Relaxed structures from a DFT study of Si on Ge's site next to interstitial H in Ge (Fd-3m); at the measured lattice

They can include metastable forms, forms that only their symmetry keeps from distorting, and reference structures, such as a clean host or a free molecule. Many lattices were held, and may come from another functional. Learned potentials proposed many of the starting structures, and made any amorphous part.

A supercell with the defect (63 Ge, 1 H and 1 Si atoms, charge +1), relaxed in r2SCAN:
65
Lattice="-11.3141 0.0001 0 -0.0001 11.3155 0 0 0 -11.3156" pbc="T T T"
Ge -10.345 0.473 -10.87
Ge -4.955 0.702 -10.607
Ge -7.757 3.55 -10.6
Ge -2.154 3.569 -10.595
Ge -10.604 6.37 -10.612
Ge -4.949 6.372 -10.611
Ge -7.746 9.157 -10.623
Ge -2.123 9.185 -10.585
H -0.028 1.405 -9.874
Ge -6.355 2.125 -9.197
Ge -9.202 4.951 -9.205
Ge -3.559 4.977 -9.176
Ge -6.353 7.764 -9.188
Ge -0.71 7.766 -9.19
Ge -9.136 10.545 -9.166
Ge -3.547 10.611 -9.193
Si -0.928 2.321 -8.973
Ge -7.775 0.723 -7.784
Ge -4.965 3.546 -7.772
Ge -7.791 6.36 -7.781
Ge -2.138 6.38 -7.763
Ge -10.63 9.186 -7.778
Ge -4.96 9.196 -7.771
Ge -2.163 0.702 -7.739
Ge -10.621 3.569 -7.747
Ge -9.209 2.112 -6.369
Ge -6.376 4.959 -6.363
Ge -9.196 7.785 -6.371
Ge -3.549 7.792 -6.352
Ge -6.373 10.617 -6.366
Ge -0.708 10.61 -6.354
Ge -3.563 2.144 -6.338
Ge -0.724 4.977 -6.342
Ge -7.787 3.531 -4.963
Ge -10.605 6.372 -4.952
Ge -7.776 9.187 -4.959
Ge -10.609 0.702 -4.946
Ge -4.958 0.697 -4.943
Ge -2.13 3.546 -4.936
Ge -4.955 6.361 -4.946
Ge -2.131 9.195 -4.941
Ge -6.35 2.138 -3.55
Ge -0.704 2.125 -3.545
Ge -9.184 4.958 -3.55
Ge -3.538 4.959 -3.525
Ge -6.359 7.783 -3.541
Ge -0.713 7.764 -3.547
Ge -9.187 10.6 -3.549
Ge -3.534 10.617 -3.527
Ge -7.746 0.688 -2.154
Ge -10.593 9.157 -2.154
Ge -2.117 0.723 -2.125
Ge -4.938 3.531 -2.113
Ge -10.615 3.55 -2.143
Ge -7.767 6.358 -2.133
Ge -2.12 6.36 -2.11
Ge -4.941 9.187 -2.124
Ge -9.123 2.178 -0.776
Ge -0.735 10.545 -0.764
Ge -3.531 2.112 -0.691
Ge -6.35 4.958 -0.715
Ge -0.696 4.951 -0.698
Ge -9.18 7.765 -0.719
Ge -3.529 7.784 -0.704
Ge -6.351 10.6 -0.713

A supercell with the defect (63 Ge, 1 H and 1 Si atoms, charge +1), relaxed in HSE06:
65
Lattice="-11.3141 0.0001 0 -0.0001 11.3155 0 0 0 -11.3156" pbc="T T T"
Ge -10.344 0.47 -10.871
Ge -4.955 0.705 -10.607
Ge -7.761 3.549 -10.595
Ge -2.153 3.566 -10.601
Ge -10.607 6.37 -10.609
Ge -4.95 6.369 -10.61
Ge -7.746 9.158 -10.621
Ge -2.125 9.185 -10.589
H -0.031 1.397 -9.87
Ge -6.357 2.124 -9.194
Ge -9.2 4.955 -9.201
Ge -3.555 4.973 -9.181
Ge -6.352 7.766 -9.188
Ge -0.709 7.77 -9.192
Ge -9.132 10.545 -9.163
Ge -3.544 10.613 -9.197
Si -0.924 2.321 -8.977
Ge -7.773 0.72 -7.778
Ge -4.962 3.543 -7.773
Ge -7.787 6.362 -7.777
Ge -2.133 6.374 -7.768
Ge -10.627 9.185 -7.776
Ge -4.954 9.195 -7.774
Ge -2.161 0.701 -7.74
Ge -10.615 3.567 -7.748
Ge -9.203 2.115 -6.366
Ge -6.371 4.958 -6.362
Ge -9.194 7.785 -6.367
Ge -3.543 7.788 -6.358
Ge -6.367 10.612 -6.365
Ge -0.705 10.613 -6.357
Ge -3.559 2.141 -6.341
Ge -0.72 4.973 -6.345
Ge -7.785 3.534 -4.957
Ge -10.605 6.369 -4.95
Ge -7.777 9.19 -4.954
Ge -10.609 0.705 -4.945
Ge -4.957 0.699 -4.944
Ge -2.128 3.543 -4.939
Ge -4.954 6.365 -4.947
Ge -2.128 9.195 -4.947
Ge -6.351 2.135 -3.549
Ge -0.707 2.124 -3.544
Ge -9.187 4.957 -3.544
Ge -3.538 4.958 -3.53
Ge -6.362 7.782 -3.538
Ge -0.713 7.766 -3.549
Ge -9.189 10.605 -3.546
Ge -3.535 10.612 -3.533
Ge -10.595 9.159 -2.154
Ge -7.751 0.692 -2.15
Ge -2.123 0.72 -2.128
Ge -10.62 3.549 -2.14
Ge -4.944 3.534 -2.116
Ge -7.773 6.36 -2.127
Ge -2.124 6.362 -2.114
Ge -4.947 9.19 -2.123
Ge -9.125 2.183 -0.775
Ge -0.738 10.545 -0.768
Ge -3.535 2.115 -0.697
Ge -6.356 4.957 -0.713
Ge -0.7 4.955 -0.7
Ge -9.185 7.77 -0.715
Ge -3.534 7.784 -0.706
Ge -6.354 10.605 -0.711

A supercell with the defect (63 Ge, 1 H and 1 Si atoms, charge +1), relaxed in PBEsol:
65
Lattice="-11.3141 0.0001 0 -0.0001 11.3155 0 0 0 -11.3156" pbc="T T T"
Ge -10.334 0.47 -10.881
Ge -4.955 0.705 -10.607
Ge -7.756 3.554 -10.595
Ge -2.151 3.565 -10.603
Ge -10.606 6.371 -10.61
Ge -4.947 6.368 -10.611
Ge -7.744 9.156 -10.621
Ge -2.123 9.188 -10.587
H -0.049 1.353 -9.851
Ge -6.356 2.124 -9.194
Ge -9.198 4.957 -9.202
Ge -3.552 4.972 -9.182
Ge -6.35 7.763 -9.189
Ge -0.709 7.77 -9.192
Ge -9.13 10.544 -9.168
Ge -3.546 10.613 -9.195
Si -0.935 2.324 -8.966
Ge -7.773 0.719 -7.78
Ge -4.962 3.546 -7.774
Ge -10.613 3.565 -7.75
Ge -7.788 6.365 -7.777
Ge -2.132 6.374 -7.769
Ge -10.628 9.189 -7.778
Ge -4.956 9.194 -7.773
Ge -2.17 0.701 -7.732
Ge -9.203 2.114 -6.367
Ge -6.371 4.96 -6.364
Ge -9.196 7.789 -6.368
Ge -3.543 7.788 -6.358
Ge -6.369 10.612 -6.365
Ge -0.706 10.613 -6.355
Ge -3.565 2.146 -6.336
Ge -0.719 4.973 -6.348
Ge -7.783 3.534 -4.959
Ge -10.605 6.368 -4.954
Ge -7.778 9.191 -4.953
Ge -10.609 0.705 -4.946
Ge -4.959 0.696 -4.941
Ge -2.127 3.546 -4.939
Ge -4.954 6.365 -4.948
Ge -2.128 9.194 -4.946
Ge -0.712 7.763 -3.55
Ge -6.353 2.136 -3.547
Ge -0.707 2.124 -3.545
Ge -9.184 4.959 -3.548
Ge -3.537 4.96 -3.529
Ge -6.361 7.782 -3.539
Ge -9.19 10.605 -3.545
Ge -3.535 10.612 -3.531
Ge -10.595 9.156 -2.157
Ge -7.754 0.692 -2.146
Ge -2.121 0.719 -2.127
Ge -4.942 3.534 -2.117
Ge -10.62 3.554 -2.145
Ge -7.772 6.36 -2.128
Ge -2.125 6.365 -2.113
Ge -4.948 9.191 -2.123
Ge -9.126 2.194 -0.774
Ge -0.733 10.544 -0.77
Ge -3.534 2.113 -0.697
Ge -6.352 4.959 -0.715
Ge -0.699 4.957 -0.702
Ge -9.184 7.77 -0.716
Ge -3.533 7.789 -0.704
Ge -6.355 10.605 -0.71

A supercell with the defect (63 Ge, 1 H and 1 Si atoms, charge +1), relaxed in RPBE:
65
Lattice="-11.3141 0.0001 0 -0.0001 11.3155 0 0 0 -11.3156" pbc="T T T"
Ge -10.334 0.469 -10.882
Ge -4.955 0.705 -10.608
Ge -7.755 3.555 -10.593
Ge -2.144 3.558 -10.601
Ge -10.605 6.371 -10.611
Ge -4.944 6.367 -10.612
Ge -7.743 9.156 -10.62
Ge -2.123 9.189 -10.585
H -0.052 1.354 -9.848
Ge -6.355 2.124 -9.194
Ge -9.2 4.956 -9.201
Ge -3.549 4.969 -9.183
Ge -6.349 7.761 -9.188
Ge -0.709 7.769 -9.192
Ge -9.13 10.544 -9.163
Ge -3.545 10.615 -9.194
Si -0.927 2.314 -8.974
Ge -7.773 0.721 -7.779
Ge -4.962 3.546 -7.774
Ge -10.615 3.559 -7.757
Ge -7.79 6.365 -7.776
Ge -2.132 6.373 -7.769
Ge -10.63 9.189 -7.778
Ge -4.955 9.195 -7.774
Ge -2.166 0.705 -7.736
Ge -9.204 2.114 -6.367
Ge -6.372 4.96 -6.363
Ge -0.718 4.969 -6.351
Ge -9.196 7.79 -6.367
Ge -3.543 7.788 -6.358
Ge -6.369 10.613 -6.366
Ge -0.707 10.615 -6.356
Ge -3.564 2.146 -6.336
Ge -7.784 3.534 -4.96
Ge -10.604 6.367 -4.956
Ge -7.778 9.192 -4.953
Ge -10.608 0.705 -4.946
Ge -4.959 0.696 -4.942
Ge -2.127 3.546 -4.94
Ge -4.954 6.365 -4.948
Ge -2.128 9.194 -4.946
Ge -0.713 7.761 -3.551
Ge -6.353 2.136 -3.547
Ge -0.707 2.124 -3.545
Ge -9.185 4.959 -3.548
Ge -3.538 4.96 -3.529
Ge -6.361 7.783 -3.539
Ge -9.191 10.606 -3.543
Ge -3.535 10.612 -3.531
Ge -10.596 9.156 -2.157
Ge -7.756 0.696 -2.145
Ge -2.122 0.721 -2.128
Ge -4.941 3.534 -2.117
Ge -10.623 3.555 -2.146
Ge -7.772 6.361 -2.128
Ge -2.126 6.365 -2.111
Ge -4.948 9.192 -2.123
Ge -9.128 2.199 -0.772
Ge -0.737 10.544 -0.769
Ge -3.533 2.114 -0.696
Ge -6.352 4.959 -0.715
Ge -0.7 4.956 -0.7
Ge -9.184 7.771 -0.715
Ge -3.533 7.79 -0.704
Ge -6.357 10.606 -0.709
